Relaxed point defects in Mg3ZnO4 (Pm-3m)

Each is one defect in a periodic cell, named by the atoms that it adds and removes. Nearby atoms may have rearranged, and its site needn't be the most stable one. Unless it was free, the lattice is the bulk crystal's, which may come from another functional.

Ge in place of one Mg atom (GeMg35O48Zn12, charge +2), loosely relaxed in r2SCAN:
96
Lattice="4.2227 8.4454 4.2227 4.2227 4.2227 -8.4454 -4.2227 8.4454 -4.2227" pbc="T T T"
O 2.098 10.567 -10.559
O 0 12.841 -10.562
O 1.958 14.78 -10.563
O 0.003 10.557 -8.461
O 2.1 12.673 -8.455
O 2.097 16.878 -8.455
O 2.128 8.434 -8.438
Mg 2.113 10.554 -8.448
O 4.224 10.553 -8.433
Zn 0.003 12.623 -8.406
Mg 2.134 14.777 -8.423
O 4.22 19.001 -8.431
O 4.225 6.333 -8.26
O 2.273 6.33 -6.339
Ge 4.228 6.327 -6.327
O 4.225 8.26 -6.336
O 0.013 8.43 -6.333
Mg 2.09 8.467 -6.335
O 2.127 10.542 -6.336
O 6.317 10.548 -6.334
O -2.125 10.554 -6.327
Mg 0.001 10.551 -6.333
Mg 4.225 10.614 -6.333
O 0 12.677 -6.341
Mg 2.114 12.666 -6.329
O 4.225 12.683 -6.335
Mg 0.001 14.777 -6.274
O 2.092 14.771 -6.348
Mg 4.224 14.776 -6.336
Mg 2.113 16.879 -6.332
O 4.224 16.869 -6.336
Mg 4.223 18.938 -6.338
O 4.222 6.33 -4.4
Mg -2.085 10.554 -4.253
Mg 6.311 14.776 -4.254
O 2.127 4.228 -4.233
O 0.013 6.333 -4.238
Mg 2.09 6.331 -4.2
Zn 0.001 8.443 -4.225
O 2.126 8.434 -4.234
O -2.124 8.452 -4.215
Zn 4.224 8.486 -4.18
O -0.009 10.552 -4.212
Mg 2.116 10.56 -4.222
O 4.23 10.551 -4.241
Mg 6.337 10.554 -4.226
Zn 0.007 12.665 -4.219
O 2.113 12.666 -4.223
Zn 4.222 12.671 -4.223
O 6.351 12.675 -4.216
O -0.005 14.773 -4.207
Mg 2.109 14.776 -4.221
O 4.236 14.779 -4.206
O 2.111 16.887 -4.224
Zn 4.22 16.883 -4.224
Mg 2.112 18.994 -4.229
O 0.004 4.208 -2.108
Mg 2.113 4.22 -2.113
Mg 0.002 6.335 -2.117
O 2.126 6.332 -2.125
Mg -2.089 8.42 -2.112
Mg 2.116 8.445 -2.109
O 4.227 8.425 -2.123
O -0.011 8.456 -2.116
Mg 0.059 10.554 -2.114
O 2.128 10.554 -2.118
Mg 4.224 10.559 -2.11
O 6.353 10.559 -2.119
O -0.015 12.645 -2.109
Mg 6.313 12.636 -2.114
Mg -2.087 12.695 -2.11
Mg 2.114 12.665 -2.113
O 4.241 12.687 -2.116
Mg 0.002 14.773 -2.114
O 2.099 14.777 -2.109
Mg 4.17 14.778 -2.113
Mg 2.11 16.885 -2.117
O 2.098 4.211 0.009
Zn 0.002 4.266 -0.045
Mg 2.115 6.337 0
Zn 0.006 8.448 0
O 2.114 8.443 -0.003
Zn 4.223 8.442 -0.002
O -0.011 10.551 -0.022
Mg 2.117 10.554 -0.007
O 4.231 10.556 -0.016
Zn 0.002 12.66 -0.003
O 2.113 12.665 -0.002
Zn 4.22 12.665 -0.005
Mg 2.111 14.771 -0.004
Zn 0.002 16.842 -0.049
Mg 2.114 8.451 2.105
O 4.222 8.461 2.118
O 2.133 10.56 2.119
Mg 4.224 10.554 2.052
Mg 2.111 12.666 2.103

Ge in place of one Mg atom (GeMg77O104Zn26), relaxed in r2SCAN:
208
Lattice="12.6681 4.2227 0 0 12.6681 -4.2227 4.2227 0 12.6681" pbc="T T T"
Mg 2.117 8.439 -2.113
O 4.224 8.44 -2.112
Mg 6.333 8.444 -2.111
O 2.125 10.538 -2.113
Mg 4.228 10.547 -2.111
O 6.336 10.551 -2.11
Mg 8.444 10.554 -2.11
O 10.554 10.556 -2.111
Mg 2.129 12.645 -2.111
O 4.237 12.652 -2.111
Mg 6.337 12.659 -2.11
O 8.441 12.662 -2.11
Mg 10.548 12.662 -2.112
O 12.666 12.66 -2.117
Mg 12.669 14.73 -2.114
Mg 8.444 14.772 -2.112
O 10.545 14.762 -2.112
O 12.671 6.336 -0.142
Mg 2.131 2.111 -0.021
O 4.238 2.108 -0.012
O 2.106 4.219 0.004
Zn 4.226 4.219 0
O 6.334 4.222 -0.001
Zn 8.444 4.23 0
O 10.564 4.228 0.003
Mg 2.112 6.337 0
O 4.222 6.332 -0.002
Mg 6.328 6.335 -0.007
O 8.431 6.337 -0.014
Mg 10.542 6.335 -0.021
O 2.113 8.445 -0.001
Zn 4.221 8.445 -0.002
O 6.33 8.446 -0.002
Zn 8.444 8.446 0.002
O 10.563 8.443 0.004
Zn 12.668 8.461 -0.019
Mg 2.111 10.552 -0.002
O 4.222 10.558 0.001
Mg 6.334 10.556 0
O 8.446 10.555 0
Mg 10.557 10.561 0.002
O 12.669 10.569 -0.009
O 2.106 12.671 -0.004
Zn 4.228 12.668 -0.001
O 6.339 12.667 0.001
Zn 8.447 12.667 0.002
O 10.555 12.667 0.001
Zn 12.668 12.667 0
O 8.446 14.781 0.001
Mg 10.555 14.775 -0.001
O 12.667 14.764 0.01
O 2.242 2.111 2.113
Mg 4.267 2.107 2.111
O 6.342 2.106 2.112
O 12.668 4.08 2.111
Mg 2.131 4.244 2.112
O 4.237 4.233 2.111
Mg 6.334 4.222 2.11
O 8.431 4.213 2.109
Mg 10.539 4.202 2.11
Mg 4.225 6.342 2.11
O 6.327 6.339 2.11
Mg 8.401 6.338 2.111
O 10.425 6.337 2.113
Ge 12.669 6.338 2.116
O 2.122 6.35 2.112
Mg 2.119 8.452 2.112
O 4.227 8.451 2.11
Mg 6.331 8.455 2.109
O 8.431 8.462 2.111
Mg 10.537 8.468 2.113
O 12.669 8.58 2.114
O 2.114 10.558 2.11
Mg 4.224 10.56 2.109
O 6.332 10.562 2.111
Mg 8.44 10.566 2.112
O 10.544 10.573 2.113
Mg 12.667 10.603 2.114
O 4.224 12.668 2.11
Mg 6.336 12.669 2.111
O 8.443 12.673 2.113
Mg 10.55 12.674 2.114
O 12.669 12.675 2.117
O 10.556 14.78 2.112
Mg 12.669 14.776 2.116
Mg 2.131 2.11 4.245
O 4.238 2.111 4.236
Mg 6.34 2.111 4.229
O 2.105 4.219 4.22
Zn 4.225 4.222 4.221
O 6.334 4.223 4.222
Zn 8.442 4.226 4.217
O 10.561 4.227 4.218
Zn 12.666 4.204 4.236
Mg 2.112 6.34 4.222
O 4.222 6.335 4.222
Mg 6.328 6.336 4.227
O 8.429 6.336 4.235
Mg 10.535 6.335 4.244
O 6.33 8.448 4.221
Zn 8.44 8.446 4.222
O 10.561 8.443 4.221
Zn 4.223 8.451 4.22
Zn 12.667 8.465 4.244
O 4.224 10.557 4.219
Mg 6.335 10.559 4.222
O 8.446 10.557 4.224
Mg 10.557 10.562 4.224
O 12.669 10.572 4.236
Zn 4.229 12.663 4.218
O 6.338 12.669 4.22
Zn 8.447 12.667 4.228
O 10.556 12.671 4.226
Zn 12.669 12.673 4.233
O 14.781 12.673 4.223
Mg 10.559 14.779 4.224
O 12.669 14.776 4.227
Mg 14.781 14.781 4.223
O 12.667 6.335 4.357
Mg 4.229 2.111 6.339
O 6.339 2.112 6.336
Mg 8.448 2.113 6.334
O 4.222 4.225 6.331
Mg 6.335 4.223 6.332
O 8.446 4.222 6.331
Mg 10.556 4.222 6.338
O 12.667 4.211 6.347
Mg 14.779 4.222 6.337
Mg 4.221 6.335 6.331
O 6.33 6.334 6.335
Mg 8.438 6.333 6.34
O 14.79 6.334 6.349
O 4.221 8.444 6.327
Mg 6.333 8.445 6.331
O 8.444 8.446 6.333
Mg 10.555 8.445 6.34
Mg 14.777 8.446 6.337
O 12.666 8.456 6.35
Mg 4.222 10.553 6.327
O 6.334 10.556 6.333
Mg 8.445 10.556 6.334
O 10.556 10.557 6.336
Mg 12.668 10.562 6.341
O 14.78 10.557 6.333
O 4.225 12.658 6.318
Mg 6.335 12.668 6.329
O 8.447 12.666 6.337
Mg 10.558 12.668 6.337
O 12.669 12.671 6.34
Mg 14.779 12.669 6.333
O 10.561 14.779 6.332
Mg 12.67 14.78 6.336
O 14.779 14.78 6.334
O 10.542 6.333 6.35
Mg 12.665 6.333 6.38
O 4.229 2.112 8.438
Mg 6.346 2.113 8.44
O 8.452 2.112 8.443
Zn 4.221 4.231 8.436
O 6.335 4.224 8.44
Zn 8.446 4.222 8.445
O 10.556 4.221 8.449
O 14.781 4.222 8.445
O 4.221 6.338 8.439
Mg 6.331 6.333 8.443
O 8.439 6.332 8.447
Mg 14.78 6.334 8.445
Zn 4.221 8.443 8.432
O 6.333 8.441 8.442
Zn 8.439 8.444 8.444
O 10.553 8.444 8.449
O 14.778 8.447 8.444
O 4.222 10.541 8.432
Mg 6.332 10.551 8.445
O 8.444 10.555 8.445
Mg 10.557 10.554 8.447
O 12.668 10.559 8.449
Mg 14.778 10.557 8.444
Zn 4.226 12.653 8.429
O 6.33 12.671 8.449
Zn 8.449 12.663 8.448
O 10.56 12.665 8.447
Zn 12.668 12.668 8.448
O 14.778 12.665 8.444
Mg 10.562 14.778 8.441
O 12.668 14.782 8.445
Mg 14.779 14.775 8.446
Zn 12.668 4.216 8.451
Mg 10.546 6.333 8.451
O 12.662 6.333 8.451
Zn 12.666 8.452 8.452
Mg 4.227 2.112 10.508
O 6.35 2.112 10.54
O 4.223 4.235 10.539
Mg 4.222 6.338 10.55
O 14.769 6.335 10.54
Mg 8.453 2.111 10.551
Mg 6.334 4.223 10.55
O 8.445 4.223 10.557
Mg 10.556 4.222 10.557
O 12.669 4.222 10.559
Mg 14.783 4.224 10.552
O 6.335 6.333 10.555
Mg 8.443 6.332 10.556
O 10.553 6.333 10.554
Mg 12.663 6.334 10.551
O 12.668 8.446 10.559
Mg 14.78 8.446 10.552

Ge in place of one Mg atom (GeMg35O48Zn12, charge +2), relaxed in HSE06:
96
Lattice="4.2227 8.4454 4.2227 4.2227 4.2227 -8.4454 -4.2227 8.4454 -4.2227" pbc="T T T"
O 2.098 10.561 -10.558
O 0.002 12.846 -10.558
O 1.954 14.775 -10.559
O 0.002 10.557 -8.46
O 2.1 12.672 -8.456
O 2.101 16.878 -8.455
O 2.125 8.436 -8.439
Mg 2.113 10.554 -8.447
O 4.223 10.552 -8.434
Zn 0.002 12.626 -8.408
Mg 2.135 14.776 -8.422
O 4.22 19.003 -8.428
O 4.225 6.334 -8.264
O 2.272 6.334 -6.336
Ge 4.225 6.331 -6.335
O 4.223 8.262 -6.336
O 0.011 8.429 -6.334
Mg 2.091 8.468 -6.335
Mg 0.001 10.55 -6.331
O 2.128 10.547 -6.336
O 6.315 10.545 -6.332
O -2.125 10.554 -6.327
Mg 4.225 10.621 -6.336
O 0 12.678 -6.34
Mg 2.113 12.671 -6.332
O 4.224 12.686 -6.336
Mg 0.001 14.776 -6.27
O 2.091 14.775 -6.344
Mg 4.224 14.776 -6.336
Mg 2.113 16.882 -6.333
O 4.225 16.867 -6.336
Mg 4.224 18.932 -6.336
O 4.224 6.329 -4.407
Mg 6.313 14.777 -4.25
O 2.126 4.228 -4.232
O 0.013 6.332 -4.239
Mg 2.092 6.332 -4.2
O -2.122 8.45 -4.216
Zn 0.002 8.443 -4.224
O 2.125 8.435 -4.233
Zn 4.226 8.482 -4.186
Mg -2.089 10.553 -4.249
O -0.01 10.554 -4.21
Mg 2.116 10.559 -4.224
O 4.228 10.551 -4.244
Mg 6.336 10.554 -4.224
Zn 0.003 12.667 -4.217
O 2.111 12.666 -4.224
Zn 4.221 12.672 -4.224
O 6.348 12.676 -4.216
O -0.005 14.776 -4.206
Mg 2.108 14.777 -4.219
O 4.235 14.779 -4.203
O 2.112 16.888 -4.223
Zn 4.22 16.882 -4.225
Mg 2.112 18.995 -4.23
O 0.003 4.207 -2.11
Mg 2.113 4.22 -2.113
Mg 0.002 6.335 -2.118
O 2.128 6.331 -2.122
Mg -2.088 8.418 -2.113
Mg 2.118 8.443 -2.111
O 4.228 8.422 -2.124
O -0.008 8.456 -2.115
Mg 0.061 10.552 -2.113
O 2.13 10.553 -2.119
Mg 4.227 10.558 -2.114
O 6.356 10.563 -2.117
O -0.015 12.643 -2.109
Mg 6.315 12.641 -2.114
Mg -2.09 12.689 -2.112
Mg 2.113 12.665 -2.113
O 4.24 12.688 -2.118
Mg -0.001 14.771 -2.113
O 2.097 14.777 -2.107
Mg 4.165 14.778 -2.112
Mg 2.108 16.887 -2.115
O 2.099 4.211 0.006
Zn 0.001 4.26 -0.042
Mg 2.113 6.335 0.004
Zn 0.005 8.449 -0.002
O 2.115 8.443 -0.002
Zn 4.225 8.443 -0.002
O -0.009 10.552 -0.022
Mg 2.118 10.554 -0.008
O 4.231 10.555 -0.021
Zn 0.005 12.659 -0.002
O 2.115 12.664 -0.002
Zn 4.222 12.664 -0.009
Mg 2.11 14.771 -0.002
Zn 0.001 16.848 -0.04
Mg 4.225 10.554 2.044
Mg 2.113 8.449 2.107
O 4.22 8.462 2.12
O 2.135 10.556 2.118
Mg 2.113 12.659 2.105

Ge in place of one Mg atom (GeMg35O48Zn12, charge +1, atomic moments summing to 0.9 μB), relaxed in HSE06:
96
Lattice="4.2227 8.4454 4.2227 4.2227 4.2227 -8.4454 -4.2227 8.4454 -4.2227" pbc="T T T"
O 0.002 12.681 -10.559
O 2.102 14.777 -10.561
O 0.003 10.548 -8.451
O 2.104 12.671 -8.453
O 2.103 16.88 -8.453
O 4.227 6.333 -8.429
O 2.122 8.436 -8.441
Mg 2.113 10.554 -8.447
O 4.223 10.559 -8.443
Zn 0.002 12.63 -8.415
Mg 2.135 14.776 -8.424
O 4.222 18.995 -8.444
O 2.123 6.332 -6.332
Ge 4.224 6.331 -6.336
O 0.002 8.44 -6.333
O 4.225 8.423 -6.335
Mg 2.09 8.469 -6.337
O -2.114 10.556 -6.34
Mg -0.001 10.551 -6.334
O 2.114 10.557 -6.336
Mg 4.223 10.585 -6.334
O 6.329 10.558 -6.334
O 0 12.667 -6.333
Mg 2.114 12.669 -6.331
O 4.225 12.671 -6.336
Mg 0.003 14.776 -6.306
O 2.108 14.775 -6.338
Mg 4.224 14.776 -6.336
Mg 2.111 16.883 -6.331
O 4.223 16.881 -6.336
Mg 4.226 18.967 -6.337
Mg -2.086 10.554 -4.252
O 2.123 4.226 -4.232
O 0 6.334 -4.227
Mg 2.088 6.331 -4.197
O 4.222 6.33 -4.246
O -2.12 8.448 -4.217
Zn 0.001 8.443 -4.224
O 2.123 8.437 -4.232
Zn 4.225 8.478 -4.189
O 0.003 10.551 -4.222
Mg 2.115 10.559 -4.223
O 4.227 10.559 -4.227
Mg 6.336 10.554 -4.225
Zn 0.004 12.664 -4.222
O 2.112 12.666 -4.223
Zn 4.221 12.669 -4.223
O 6.345 12.673 -4.219
O 0 14.774 -4.22
Mg 2.113 14.776 -4.226
O 4.226 14.778 -4.219
Mg 6.315 14.777 -4.247
O 2.112 16.887 -4.223
Zn 4.221 16.884 -4.224
Mg 2.112 18.994 -4.228
O 0.003 4.218 -2.117
Mg 2.113 4.22 -2.113
O -2.11 6.329 -2.112
Mg 0.005 6.334 -2.115
O 2.118 6.329 -2.11
Mg -2.088 8.418 -2.113
O 0.001 8.446 -2.116
Mg 2.112 8.441 -2.11
O 4.223 8.438 -2.112
Mg 0.033 10.553 -2.114
O 2.119 10.551 -2.113
Mg 4.224 10.557 -2.107
O 6.342 10.55 -2.116
Mg 6.313 12.639 -2.115
Mg -2.085 12.693 -2.112
O 0.001 12.659 -2.114
Mg 2.114 12.665 -2.113
O 4.226 12.672 -2.112
Mg 0.002 14.774 -2.119
O 2.106 14.779 -2.113
Mg 4.193 14.777 -2.112
Mg 2.113 16.89 -2.116
O 2.103 4.214 0.006
Zn 0.002 4.254 -0.035
Mg 2.114 6.336 0.002
Zn 0.005 8.447 -0.002
O 2.114 8.443 -0.003
Zn 4.224 8.443 -0.002
O 0 10.553 -0.007
Mg 2.114 10.554 0
O 4.227 10.557 -0.006
Zn 0.005 12.662 -0.003
O 2.114 12.665 -0.003
Zn 4.221 12.667 -0.005
Mg 2.111 14.772 -0.003
Zn 0.001 16.854 -0.036
Mg 2.115 8.447 2.105
O 4.225 8.448 2.108
O 2.118 10.556 2.112
Mg 4.223 10.555 2.08
Mg 2.112 12.663 2.104
